Relaxed structures: Amm2 BaTiO3(010) on Fd-3m Si(110)

1 cell of BaTiO3(010) on 1 of Si(110), with [100] along [1-10]; the film is strained by −3.3% and −4.4% in the plane and +2.3% along its normal. The learned potential PET-MAD placed the film on the substrate, for up to three pairs of terminations. DFT then relaxed up to 6 Å on each side of the interface, with the rest of the substrate held and the rest of the film rigid, and the same atoms of each slab alone.

The interface (7 Ba, 2 H, 21 O, 24 Si and 7 Ti atoms), relaxed in r2SCAN+rVV10:
61
Lattice="3.8403 0 0 0 5.431 0 0 0 57.6" pbc="T T F"
H 0.008 2.223 6.867
H 1.932 4.58 6.867
Si 1.927 0.02 8.083
Si 0.008 1.355 8.084
Si 0.006 2.723 9.983
Si 1.927 4.077 9.982
Si 1.922 0.004 11.897
Si 0.004 1.359 11.896
Si 0 2.716 13.81
Si 1.92 4.073 13.81
Si 1.92 0 15.73
Si 0 1.358 15.73
Si 0 2.716 17.651
Si 1.92 4.073 17.651
Si 1.92 0 19.571
Si 0 1.358 19.571
Si 0 2.716 21.491
Si 1.92 4.073 21.491
Si 1.92 0 23.411
Si 0 1.358 23.411
Si 3.838 2.715 25.315
Si 1.917 4.074 25.36
Si 3.836 1.368 27.241
Si 1.916 0.008 27.286
Si 3.836 2.653 29.16
Si 1.916 3.995 29.183
O 1.922 4.777 30.689
Ba 0.003 0.823 31.926
O 0.004 3.501 32.199
Ti 1.923 3.643 32.308
O 1.924 2.145 33.486
O 1.924 4.925 33.545
O 0.003 0.842 34.986
Ti 1.923 0.915 35.064
Ba 0.003 3.583 35.06
O 1.923 2.224 36.417
O 1.923 4.944 36.471
Ba 0.003 0.894 37.932
O 0.003 3.547 37.932
Ti 1.923 3.674 37.934
O 1.922 2.176 39.396
O 1.924 4.891 39.366
O 0.003 0.832 40.83
Ti 1.923 0.959 40.832
Ba 0.003 3.609 40.831
O 1.924 2.175 42.264
O 1.922 4.891 42.294
Ba 0.003 0.894 43.729
O 0.003 3.547 43.728
Ti 1.923 3.674 43.73
O 1.922 2.176 45.192
O 1.924 4.891 45.162
O 0.004 0.818 46.627
Ti 1.921 0.961 46.642
Ba 0.002 3.591 46.59
O 1.922 4.902 48.041
O 1.925 2.132 48.09
Ti 1.92 3.766 49.437
O 0.005 3.405 49.567
Ba 0.003 0.852 49.701
O 1.925 4.942 50.741

The strained slab of Amm2 BaTiO3(010) alone (7 Ba, 21 O and 7 Ti atoms), relaxed in r2SCAN+rVV10:
35
Lattice="3.8403 0 0 0 5.431 0 0 0 33.6" pbc="T T F"
O 1.922 4.957 6.899
Ba 0.002 0.855 7.95
O 0.002 3.409 8.062
Ti 1.923 3.768 8.186
O 1.922 2.131 9.535
O 1.922 4.897 9.596
O 0.002 0.821 11.002
Ti 1.921 0.957 10.993
Ba 0.002 3.587 11.027
O 1.922 2.198 12.414
O 1.922 4.907 12.489
Ba 0.002 0.885 13.9
O 0.002 3.539 13.899
Ti 1.922 3.666 13.902
O 1.923 4.883 15.333
O 1.921 2.168 15.364
O 0.002 0.824 16.797
Ti 1.922 0.95 16.8
Ba 0.002 3.601 16.798
O 1.923 2.167 18.231
O 1.921 4.883 18.262
Ba 0.002 0.885 19.696
O 0.002 3.539 19.695
Ti 1.922 3.666 19.698
O 1.923 4.883 21.129
O 1.921 2.168 21.16
O 0.003 0.81 22.595
Ti 1.92 0.953 22.61
Ba 0.001 3.583 22.557
O 1.921 4.894 24.008
O 1.924 2.123 24.058
Ti 1.919 3.758 25.404
O 0.004 3.397 25.535
Ba 0.002 0.844 25.668
O 1.925 4.934 26.708
